Relaxed crystal structures

Hf2Ta5Fe6 (R-3m), relaxed in r2SCAN:
{"group": "R-3m", "cell": {"a": 4.979, "c": 27.676}, "sites": [["Hf", "6c", 0, 0, 0.3519], ["Ta", "3a", 0, 0, 0], ["Ta", "6c", 0, 0, 0.1672], ["Ta", "6c", 0, 0, 0.4543], ["Fe", "18h", 0.164, 0.836, 0.7445]]}

Hf2Ta4Al7 (R-3m), relaxed in r2SCAN:
{"group": "R-3m", "cell": {"a": 5.179, "c": 28.12}, "sites": [["Hf", "6c", 0, 0, 0.3524], ["Al", "3a", 0, 0, 0], ["Ta", "6c", 0, 0, 0.1653], ["Ta", "6c", 0, 0, 0.4559], ["Al", "18h", 0.1648, 0.8352, 0.7461]]}

U2Ta4Al7 (R-3m), relaxed in r2SCAN:
{"group": "R-3m", "cell": {"a": 5.232, "c": 28.885}, "sites": [["U", "6c", 0, 0, 0.348], ["Al", "3a", 0, 0, 0], ["Ta", "6c", 0, 0, 0.1653], ["Ta", "6c", 0, 0, 0.4567], ["Al", "18h", 0.1655, 0.8345, 0.7497]]}

Th2Ta4Al7 (R-3m), relaxed in r2SCAN:
{"group": "R-3m", "cell": {"a": 5.305, "c": 29.79}, "sites": [["Th", "6c", 0, 0, 0.3533], ["Al", "3a", 0, 0, 0], ["Ta", "6c", 0, 0, 0.1663], ["Ta", "6c", 0, 0, 0.4583], ["Al", "18h", 0.1657, 0.8343, 0.7528]]}

Pa2Ta4Al7 (R-3m), relaxed in r2SCAN:
{"group": "R-3m", "cell": {"a": 5.247, "c": 28.978}, "sites": [["Pa", "6c", 0, 0, 0.3482], ["Al", "3a", 0, 0, 0], ["Ta", "6c", 0, 0, 0.1655], ["Ta", "6c", 0, 0, 0.457], ["Al", "18h", 0.1654, 0.8346, 0.7502]]}

Sc2Ta4Al7 (R-3m), relaxed in r2SCAN:
{"group": "R-3m", "cell": {"a": 5.203, "c": 28.333}, "sites": [["Sc", "6c", 0, 0, 0.3531], ["Al", "3a", 0, 0, 0], ["Ta", "6c", 0, 0, 0.1653], ["Ta", "6c", 0, 0, 0.4562], ["Al", "18h", 0.1653, 0.8347, 0.7474]]}

Ta4Nb2Al7 (R-3m), relaxed in r2SCAN:
{"group": "R-3m", "cell": {"a": 5.129, "c": 27.659}, "sites": [["Nb", "6c", 0, 0, 0.3524], ["Al", "3a", 0, 0, 0], ["Ta", "6c", 0, 0, 0.1658], ["Ta", "6c", 0, 0, 0.4539], ["Al", "18h", 0.1646, 0.8354, 0.745]]}
